Relaxed structures: P63/mcm Sc5Ge3(10-10) on Pm-3m Pd3Sn(110)

1 cell of Sc5Ge3(10-10) on 2 of Pd3Sn(110), with [0001] along [1-10]; the film is strained by +0.8% and −4.1% in the plane and +0.6% along its normal. The learned potential PET-MAD placed the film on the substrate, for up to three pairs of terminations. DFT then relaxed up to 6 Å on each side of the interface, with the rest of the substrate held and the rest of the film rigid, and the same atoms of each slab alone.

The interface (12 Ge, 30 Pd, 20 Sc and 10 Sn atoms), relaxed in r2SCAN+rVV10:
72
Lattice="0 5.647 0 -7.9861 0 0 0 0 40.32" pbc="T T F"
Pd -3.993 0.004 7.092
Pd 0 0.004 7.092
Sn -3.993 2.829 7.056
Sn 0 2.829 7.056
Pd -5.989 1.433 8.34
Pd -1.996 1.433 8.34
Pd -5.99 4.222 8.342
Pd -1.997 4.222 8.342
Sn -7.985 0.001 9.803
Sn -3.992 0.001 9.803
Pd -7.985 2.826 9.804
Pd -3.992 2.826 9.804
Pd -5.99 1.411 11.18
Pd -1.997 1.411 11.18
Pd -5.99 4.237 11.18
Pd -1.997 4.237 11.18
Pd -3.993 0 12.595
Pd 0 0 12.595
Sn -3.993 2.824 12.595
Sn 0 2.824 12.595
Pd -5.99 1.412 14.007
Pd -1.996 1.412 14.007
Pd -5.99 4.235 14.007
Pd -1.996 4.235 14.007
Sn -3.993 0.001 15.257
Sn 0.001 0 15.384
Pd -3.993 2.824 15.441
Pd 0 2.822 15.361
Pd -6.156 1.414 16.877
Pd -1.831 1.42 16.927
Pd -6.158 4.225 16.926
Pd -1.826 4.232 16.874
Pd -3.993 5.642 17.807
Sn -3.993 2.822 18.058
Sn 0 2.822 18.384
Pd -7.984 5.646 18.679
Pd -5.343 1.216 19.639
Pd -2.63 4.423 19.635
Pd -2.088 1.538 19.834
Pd -5.898 4.102 19.833
Sc -7.157 1.386 21.234
Sc -0.824 4.24 21.238
Sc -3.994 2.817 21.591
Sc -3.985 5.64 21.703
Ge -1.602 1.406 22.303
Ge -6.377 4.232 22.303
Ge -5.55 1.424 23.661
Ge -2.429 4.2 23.662
Sc -7.98 2.815 24.13
Sc 0 5.639 24.096
Sc -3.055 1.409 24.71
Sc -4.925 4.221 24.71
Sc -5.923 1.397 26.381
Ge -0.879 1.411 26.382
Ge -7.101 4.222 26.382
Sc -2.057 4.23 26.382
Sc -3.024 1.404 28.056
Sc -4.955 4.223 28.056
Sc -7.982 2.815 28.68
Sc -7.981 5.637 28.677
Ge -5.547 1.403 29.039
Ge -2.43 4.226 29.04
Ge -1.534 1.401 30.653
Ge -6.445 4.224 30.653
Sc -3.991 2.814 30.937
Sc -3.991 5.636 30.936
Sc -6.995 1.402 31.541
Sc -0.986 4.224 31.543
Ge -5.005 1.4 33.201
Ge -2.979 4.224 33.203
Sc -2.292 1.41 33.317
Sc -5.692 4.227 33.318

The strained slab of P63/mcm Sc5Ge3(10-10) alone (12 Ge and 20 Sc atoms), relaxed in r2SCAN+rVV10:
32
Lattice="0 5.647 0 -7.9861 0 0 0 0 25.6" pbc="T T F"
Sc -6.886 1.401 6.785
Sc -1.087 4.226 6.785
Sc -3.986 2.812 7.28
Sc -3.988 5.636 7.284
Ge -1.513 1.4 7.416
Ge -6.46 4.223 7.417
Ge -5.532 1.401 9.203
Ge -2.442 4.225 9.203
Sc -7.981 2.812 9.519
Sc -7.979 5.636 9.523
Sc -3.013 1.401 10.17
Sc -4.961 4.222 10.17
Sc -5.92 1.394 11.851
Ge -0.877 1.408 11.852
Ge -7.098 4.219 11.852
Sc -2.055 4.228 11.852
Sc -3.021 1.401 13.526
Sc -4.953 4.221 13.526
Sc -7.979 2.812 14.15
Sc -7.978 5.635 14.147
Ge -5.544 1.4 14.509
Ge -2.427 4.224 14.51
Ge -1.532 1.398 16.122
Ge -6.443 4.222 16.123
Sc -3.988 2.811 16.407
Sc -3.988 5.633 16.406
Sc -6.993 1.399 17.011
Sc -0.984 4.222 17.012
Ge -5.002 1.397 18.671
Ge -2.976 4.222 18.673
Sc -2.289 1.407 18.787
Sc -5.69 4.224 18.788

The interface (12 Ge, 30 Pd, 20 Sc and 10 Sn atoms), relaxed in r2SCAN+rVV10:
72
Lattice="0 5.647 0 -7.9861 0 0 0 0 40.32" pbc="T T F"
Pd -3.993 0.004 7.239
Pd 0 0.004 7.239
Sn -3.993 2.829 7.204
Sn 0 2.829 7.204
Pd -5.989 1.433 8.487
Pd -1.996 1.433 8.487
Pd -5.99 4.222 8.489
Pd -1.997 4.222 8.489
Sn -7.985 0.001 9.95
Sn -3.992 0.001 9.95
Pd -7.985 2.826 9.951
Pd -3.992 2.826 9.951
Pd -5.99 1.411 11.327
Pd -1.997 1.411 11.327
Pd -5.99 4.237 11.327
Pd -1.997 4.237 11.327
Pd -3.993 0 12.742
Pd 0 0 12.742
Sn -3.993 2.824 12.742
Sn 0 2.824 12.742
Pd -5.99 1.412 14.154
Pd -1.996 1.412 14.154
Pd -5.99 4.235 14.154
Pd -1.996 4.235 14.154
Pd -3.995 2.821 15.512
Sn -7.985 5.646 15.498
Sn -4.008 0 15.577
Pd -0.009 2.823 15.596
Pd -6.02 1.404 16.947
Pd -6.014 4.243 16.943
Pd -1.988 1.399 16.987
Pd -1.993 4.239 16.986
Sn -3.959 2.817 18.186
Pd -3.926 5.644 18.425
Pd -0.063 5.637 18.391
Sn -0.191 2.819 18.569
Pd -5.965 1.399 19.662
Pd -5.959 4.223 19.656
Pd -2.051 1.366 20.099
Pd -2.065 4.276 20.104
Sc -7.906 5.629 21.075
Ge -4.463 5.633 21.068
Sc -3.947 2.806 21.3
Ge -6.741 2.812 21.505
Sc -0.985 2.806 22.807
Sc -2.715 5.631 22.962
Sc -5.762 1.388 23.547
Sc -5.767 4.222 23.558
Ge -0.205 5.632 23.885
Ge -3.362 2.806 23.983
Ge -7.348 2.801 25.416
Ge -4.198 5.63 25.444
Sc -1.762 1.396 25.846
Sc -1.758 4.216 25.839
Sc -4.812 2.807 26.458
Sc -6.741 5.626 26.458
Sc -7.709 2.8 28.131
Ge -2.666 2.814 28.131
Sc -3.844 5.633 28.132
Ge -0.901 5.625 28.132
Sc -4.796 2.805 29.791
Sc -6.757 5.628 29.79
Sc -1.781 1.394 30.43
Sc -1.784 4.218 30.433
Ge -7.323 2.807 30.775
Ge -4.229 5.631 30.776
Ge -3.32 2.805 32.531
Ge -0.244 5.627 32.532
Sc -5.779 1.394 32.661
Sc -5.777 4.218 32.661
Sc -0.698 2.807 33.17
Sc -2.867 5.635 33.168

The strained slab of P63/mcm Sc5Ge3(10-10) alone (12 Ge and 20 Sc atoms), relaxed in r2SCAN+rVV10:
32
Lattice="0 5.647 0 -7.9861 0 0 0 0 25.6" pbc="T T F"
Sc -4.213 2.802 6.762
Sc -7.399 5.625 6.761
Ge -6.877 2.802 6.883
Ge -4.734 5.625 6.882
Sc -0.803 2.802 8.638
Sc -2.822 5.625 8.638
Sc -5.806 1.39 9.18
Sc -5.806 4.213 9.181
Ge -3.348 2.801 9.413
Ge -0.278 5.625 9.413
Ge -7.358 2.8 11.076
Ge -4.254 5.626 11.076
Sc -1.812 4.214 11.447
Sc -1.813 1.39 11.452
Sc -4.841 2.803 12.075
Sc -6.77 5.622 12.075
Sc -7.739 2.796 13.748
Ge -2.695 2.81 13.748
Sc -3.873 5.629 13.749
Ge -0.93 5.621 13.749
Sc -4.825 2.802 15.408
Sc -6.787 5.624 15.407
Sc -1.811 1.39 16.047
Sc -1.813 4.214 16.05
Ge -7.352 2.803 16.392
Ge -4.258 5.628 16.393
Ge -3.35 2.801 18.148
Ge -0.274 5.623 18.149
Sc -5.808 1.391 18.278
Sc -5.806 4.214 18.278
Sc -0.727 2.803 18.787
Sc -2.897 5.631 18.785

The interface (12 Ge, 30 Pd, 20 Sc and 10 Sn atoms), relaxed in r2SCAN+rVV10:
72
Lattice="0 5.647 0 -7.9861 0 0 0 0 40.32" pbc="T T F"
Pd -3.993 0.004 6.992
Pd 0 0.004 6.992
Sn -3.993 2.829 6.957
Sn 0 2.829 6.957
Pd -5.989 1.433 8.24
Pd -1.996 1.433 8.24
Pd -5.99 4.222 8.242
Pd -1.997 4.222 8.242
Sn -7.985 0.001 9.703
Sn -3.992 0.001 9.703
Pd -7.985 2.826 9.704
Pd -3.992 2.826 9.704
Pd -5.99 1.411 11.08
Pd -1.997 1.411 11.08
Pd -5.99 4.237 11.08
Pd -1.997 4.237 11.08
Pd -3.993 0 12.495
Pd 0 0 12.495
Sn -3.993 2.824 12.495
Sn 0 2.824 12.495
Pd -5.99 1.412 13.907
Pd -1.996 1.412 13.907
Pd -5.99 4.235 13.907
Pd -1.996 4.235 13.907
Pd -7.982 2.821 15.309
Pd -3.997 2.824 15.321
Sn -4.001 5.645 15.31
Sn -0.004 5.646 15.301
Pd -6.015 1.405 16.723
Pd -1.979 1.414 16.703
Pd -6.02 4.231 16.729
Pd -1.974 4.232 16.698
Sn -4.026 2.821 18.089
Sn -0.014 2.816 18.143
Pd -3.98 5.638 18.097
Pd -0.015 5.645 18.198
Pd -5.984 1.359 19.506
Pd -2.045 1.457 19.489
Pd -2.039 4.171 19.479
Pd -5.999 4.279 19.519
Sc -0.036 1.382 21.416
Ge -5.647 2.807 21.43
Sc -0.049 4.206 21.431
Ge -2.474 5.626 21.374
Sc -2.992 2.801 21.917
Sc -5.112 5.626 21.924
Ge -0.957 2.794 23.824
Ge -7.139 5.621 23.826
Sc -6.034 2.796 23.921
Sc -2.054 5.62 23.901
Sc -3.056 2.796 25.538
Sc -5.04 5.62 25.538
Sc -0.056 1.384 26.154
Sc -0.058 4.208 26.158
Ge -5.606 2.794 26.549
Ge -2.494 5.624 26.552
Ge -1.614 2.792 28.066
Ge -6.487 5.622 28.064
Sc -4.053 1.385 28.463
Sc -4.052 4.209 28.46
Sc -7.088 2.796 29.063
Sc -1.016 5.617 29.064
Ge -4.986 2.798 30.736
Sc -1.999 2.792 30.738
Sc -6.11 5.62 30.739
Ge -3.121 5.621 30.734
Sc -7.101 2.794 32.59
Sc -1.005 5.618 32.584
Sc -4.052 1.381 32.99
Sc -4.052 4.208 32.988
Ge -1.738 2.794 33.405
Ge -6.369 5.619 33.408

The strained slab of P63/mcm Sc5Ge3(10-10) alone (12 Ge and 20 Sc atoms), relaxed in r2SCAN+rVV10:
32
Lattice="0 5.647 0 -7.9861 0 0 0 0 25.6" pbc="T T F"
Ge -5.769 2.784 6.664
Ge -2.381 5.609 6.665
Sc -0.083 1.374 7.144
Sc -0.081 4.198 7.143
Sc -3.134 2.786 7.545
Sc -5.016 5.609 7.544
Sc -5.973 2.785 9.351
Ge -0.988 2.787 9.373
Ge -7.161 5.608 9.373
Sc -2.176 5.609 9.353
Sc -3.106 2.786 11.02
Sc -5.042 5.609 11.02
Sc -0.08 1.374 11.646
Sc -0.082 4.197 11.65
Ge -5.63 2.783 12.041
Ge -2.518 5.614 12.044
Ge -1.638 2.781 13.558
Ge -6.511 5.612 13.557
Sc -4.077 1.375 13.955
Sc -4.076 4.198 13.952
Sc -7.112 2.786 14.556
Sc -1.04 5.607 14.556
Ge -5.01 2.787 16.228
Sc -2.023 2.782 16.23
Sc -6.134 5.61 16.232
Ge -3.145 5.61 16.226
Sc -7.125 2.784 18.082
Sc -1.029 5.608 18.076
Sc -4.076 1.371 18.482
Sc -4.076 4.197 18.48
Ge -1.762 2.784 18.898
Ge -6.393 5.609 18.901
